Relaxed structures from a DFT study of these cases:
- bis(ethylbenzene)molybdenum adsorbed on a full inhibitor layer of (dimethylamino)trimethylsilane (bound by SiMe3(NMe2) → SiC5H14N* + ½ H2; 2.0 per nm²) on bare W(110)
- the reaction Mo(PhEt)2 → C16H19Mo* + H* (by C-H scission; Mo(PhEt)2 = bis(ethylbenzene)molybdenum) at a full inhibitor layer of (dimethylamino)trimethylsilane (bound by SiMe3(NMe2) → SiC5H14N* + ½ H2; 2.0 per nm²) on bare W(110)
- bis(ethylbenzene)molybdenum adsorbed on a full inhibitor layer of (dimethylamino)trimethylsilane (bound by SiMe3(NMe2) → SiC5H14N* + ½ H2; 2.0 per nm²), less one molecule per cell, on bare W(110)
- the reaction Mo(PhEt)2 → C16H19Mo* + H* (by C-H scission; Mo(PhEt)2 = bis(ethylbenzene)molybdenum) at a full inhibitor layer of (dimethylamino)trimethylsilane (bound by SiMe3(NMe2) → SiC5H14N* + ½ H2; 2.0 per nm²), less one molecule per cell, on bare W(110)

They can include metastable forms and reference structures, such as a clean host or a free molecule. Learned potentials proposed many of the starting structures, and made any amorphous part.

A slab (C26H48MoN2Si2W84), relaxed in r2SCAN+rVV10 with the first 42 atoms held:
163
Lattice="12.9382 0 0 -5.9863 11.47 0 0 0 30" pbc="T T F"
W 3.862 0.273 6
W 11.586 0.819 6
W 6.373 1.365 6
W 1.159 1.912 6
W 8.883 2.458 6
W 3.669 3.004 6
W -1.545 3.55 6
W 6.179 4.096 6
W 0.965 4.643 6
W 8.69 5.189 6
W 3.476 5.735 6
W -1.738 6.281 6
W 5.986 6.827 6
W 0.772 7.374 6
W 8.497 7.92 6
W 3.283 8.466 6
W -1.931 9.012 6
W 5.793 9.558 6
W 0.579 10.104 6
W -4.635 10.651 6
W 3.09 11.197 6
W 0 0 8.235
W 7.724 0.546 8.235
W 2.51 1.092 8.235
W 10.235 1.639 8.235
W 5.021 2.185 8.235
W -0.193 2.731 8.235
W 7.531 3.277 8.235
W 2.317 3.823 8.235
W 10.042 4.37 8.235
W 4.828 4.916 8.235
W -0.386 5.462 8.235
W 7.338 6.008 8.235
W 2.124 6.554 8.235
W -3.09 7.101 8.235
W 4.635 7.647 8.235
W -0.579 8.193 8.235
W 7.145 8.739 8.235
W 1.931 9.285 8.235
W -3.283 9.832 8.235
W 4.441 10.378 8.235
W -0.772 10.924 8.235
W 3.892 0.269 10.449
W 6.38 1.37 10.433
W 11.597 0.829 10.503
W 1.164 1.91 10.512
W 8.88 2.461 10.48
W 3.653 2.996 10.469
W -1.553 3.554 10.461
W 6.178 4.103 10.474
W 0.939 4.623 10.493
W 8.681 5.19 10.484
W 3.466 5.726 10.46
W -1.746 6.266 10.474
W 5.981 6.836 10.46
W 0.783 7.38 10.48
W 8.487 7.911 10.477
W 3.283 8.473 10.478
W -1.934 9.011 10.456
W 5.811 9.568 10.464
W 0.59 10.098 10.482
W -4.624 10.671 10.478
W 3.079 11.182 10.473
W 7.751 0.485 12.648
W 10.191 1.619 12.581
W 7.543 3.262 12.646
W 4.833 4.958 12.557
W -0.431 5.468 12.632
W 2.116 6.545 12.602
W -3.109 7.084 12.625
W 4.605 7.677 12.602
W -0.601 8.185 12.611
W 7.134 8.774 12.611
W -3.266 9.808 12.602
W 4.427 10.351 12.631
W -0.733 10.889 12.584
W 2.593 1.046 12.677
W 5.041 2.18 12.652
W 2.306 3.818 12.749
W 9.977 4.399 12.707
W 7.309 6.064 12.74
W 0.052 0.039 12.755
W -0.26 2.786 12.793
W 1.878 9.22 12.824
H 11.435 2.441 14.214
C 9.324 0.249 14.359
H 3.345 4.401 14.435
H 5.033 2.417 14.529
H 4.093 10.846 14.54
H 12.06 0.066 14.62
C 3.821 2.196 14.618
C 8.947 3.782 14.628
H 7.891 3.337 14.685
Mo 1.41 1.967 14.801
H 9.847 1.067 14.897
C 3.075 3.427 14.973
C -0.72 2.234 15.108
H 5.095 5.746 15.131
N 7.178 6.043 15.115
H 9.501 3.017 15.185
H -2.855 7.34 15.156
N 1.832 9.29 15.192
H 3.905 0.101 15.271
H 5.904 0.556 15.274
H 6.11 7.842 15.317
H 7.867 8.045 15.251
H -0.283 9.5 15.348
C 12.501 0.815 15.362
H 6.041 4.259 15.374
H 2.618 7.347 15.424
C 3.486 1.073 15.494
H 0.319 7.843 15.471
H 3.833 8.627 15.47
C 5.987 5.32 15.617
C 7.065 7.417 15.642
Si 8.702 5.263 15.721
Si 2.166 11.025 15.658
C 2.825 8.358 15.79
C 0.518 8.881 15.755
H -1.308 4.104 16.037
H -1.938 6.137 16.034
C -2.93 6.586 15.952
C 6.624 0.514 16.084
C -1.091 3.06 16.233
C 2.327 3.578 16.172
H 6.928 1.544 16.297
H 5.837 9.797 16.258
H 1.836 4.524 16.372
H 7.535 10.021 16.478
C 12.37 0.306 16.715
C 2.761 1.224 16.689
H 5.88 5.443 16.702
H 7.098 7.418 16.74
H -3.14 7.122 16.886
H 2.762 8.369 16.885
H 0.527 8.956 16.853
C 6.566 10.301 16.907
H 6.157 0.104 16.984
C 2.156 2.465 17.009
H -3.13 10.611 17.124
H 4.011 10.448 17.279
C 3.059 10.971 17.304
C -1.168 2.54 17.489
H 7.657 3.83 17.511
C 8.379 4.649 17.474
C 2.642 0.078 17.646
H 9.246 0.527 17.626
C 12.041 1.159 17.732
H 1.516 2.53 17.881
H 9.322 4.264 17.876
H 1.615 0.029 18.012
H 8.036 5.438 18.149
H 2.428 10.502 18.066
H -1.429 3.18 18.326
C 6.443 9.783 18.333
H 6.562 8.699 18.361
H 4.623 0.312 18.521
H 11.941 0.78 18.742
C 3.582 0.245 18.842
H 5.47 10.017 18.768
H 7.205 10.212 18.987
H 3.348 1.156 19.395
H -2.497 10.869 19.526

A slab (C26H48MoN2Si2W84), relaxed in r2SCAN+rVV10 with the first 42 atoms held:
163
Lattice="12.9382 0 0 -5.9863 11.47 0 0 0 30" pbc="T T F"
W 3.862 0.273 6
W 11.586 0.819 6
W 6.373 1.365 6
W 1.159 1.912 6
W 8.883 2.458 6
W 3.669 3.004 6
W -1.545 3.55 6
W 6.179 4.096 6
W 0.965 4.643 6
W 8.69 5.189 6
W 3.476 5.735 6
W -1.738 6.281 6
W 5.986 6.827 6
W 0.772 7.374 6
W 8.497 7.92 6
W 3.283 8.466 6
W -1.931 9.012 6
W 5.793 9.558 6
W 0.579 10.104 6
W -4.635 10.651 6
W 3.09 11.197 6
W 0 0 8.235
W 7.724 0.546 8.235
W 2.51 1.092 8.235
W 10.235 1.639 8.235
W 5.021 2.185 8.235
W -0.193 2.731 8.235
W 7.531 3.277 8.235
W 2.317 3.823 8.235
W 10.042 4.37 8.235
W 4.828 4.916 8.235
W -0.386 5.462 8.235
W 7.338 6.008 8.235
W 2.124 6.554 8.235
W -3.09 7.101 8.235
W 4.635 7.647 8.235
W -0.579 8.193 8.235
W 7.145 8.739 8.235
W 1.931 9.285 8.235
W -3.283 9.832 8.235
W 4.441 10.378 8.235
W -0.772 10.924 8.235
W 3.894 0.27 10.448
W 6.381 1.373 10.436
W 11.588 0.828 10.521
W 1.16 1.902 10.509
W 8.885 2.456 10.499
W 3.652 2.994 10.467
W -1.559 3.553 10.465
W 6.174 4.1 10.471
W 0.943 4.628 10.479
W 8.673 5.187 10.475
W 3.464 5.725 10.46
W -1.746 6.268 10.47
W 5.979 6.832 10.456
W 0.784 7.382 10.477
W 8.484 7.909 10.473
W 3.285 8.474 10.477
W -1.93 9.011 10.452
W 5.811 9.571 10.467
W 0.594 10.104 10.483
W -4.619 10.667 10.465
W 3.083 11.188 10.488
W 7.538 3.247 12.64
W 4.826 4.949 12.56
W -0.436 5.486 12.63
W 2.109 6.535 12.597
W -3.112 7.098 12.617
W 4.604 7.674 12.598
W -0.612 8.181 12.606
W 7.135 8.764 12.606
W -3.267 9.806 12.593
W 4.415 10.337 12.645
W -0.737 10.897 12.577
W 7.771 0.492 12.658
W 2.586 1.044 12.665
W 10.244 1.613 12.69
W 5.033 2.181 12.662
W 2.293 3.806 12.739
W 9.953 4.406 12.711
W 7.306 6.051 12.723
W 0.055 0.005 12.783
W -0.264 2.751 12.751
W 1.869 9.218 12.813
H -1.331 4.313 13.759
C 9.287 0.201 14.395
H 6.041 11.236 14.421
H 3.241 4.386 14.461
C 3.733 2.184 14.625
H 4.93 2.414 14.554
C 8.887 3.737 14.603
H 4.021 10.765 14.564
Mo 1.315 1.906 14.743
H 7.831 3.287 14.655
C -0.903 2.019 14.759
H 9.824 0.988 14.963
C 2.956 3.401 14.97
H 5.053 5.715 15.046
C 12.441 0.653 15.117
H 9.44 2.956 15.133
N 7.14 5.987 15.096
H -2.833 7.202 15.223
N 1.758 9.254 15.178
H 3.827 0.088 15.27
H 5.849 0.59 15.254
H 5.978 4.216 15.33
H 6.099 7.796 15.278
H 7.86 7.971 15.256
H -0.357 9.485 15.299
H 2.518 7.303 15.412
H 0.226 7.819 15.409
C 3.393 1.055 15.491
H 3.747 8.568 15.489
C 5.928 5.279 15.563
C 7.038 7.356 15.626
H -1.518 3.895 15.663
Si 8.635 5.182 15.734
C 0.43 8.852 15.711
Si 2.09 10.985 15.663
C 2.73 8.309 15.788
C -1.31 2.852 15.867
C -2.97 6.463 16.023
C 6.553 0.494 16.072
H 5.763 9.633 16.126
C 2.177 3.533 16.155
H -2.002 5.971 16.152
H 6.885 1.506 16.333
H 1.667 4.471 16.345
H 7.46 9.904 16.327
C 12.249 0.168 16.48
H 5.782 5.413 16.643
C 2.633 1.185 16.667
H 7.044 7.352 16.725
C 6.486 10.182 16.745
H 0.418 8.91 16.81
H 6.061 0.066 16.949
H -3.197 7.01 16.946
H 2.647 8.311 16.881
C 2 2.415 16.982
C 11.523 2.385 17.146
H -3.318 10.561 17.053
H 3.886 10.386 17.326
C 2.93 10.902 17.335
C 11.824 1.032 17.449
H 7.512 3.724 17.457
C 8.242 4.536 17.462
C 2.49 0.023 17.599
H 9.094 0.452 17.686
H 1.338 2.464 17.838
H 11.238 3.06 17.947
H 9.164 4.14 17.897
H 1.464 -0.001 17.968
H 7.876 5.318 18.135
H 2.276 10.409 18.062
C 6.373 9.723 18.193
H 6.533 8.647 18.268
H 4.487 0.125 18.459
H 11.698 0.679 18.466
H 5.39 9.934 18.616
C 3.447 0.123 18.789
H 7.111 10.207 18.835
H 3.278 1.043 19.35
H -2.678 10.749 19.467
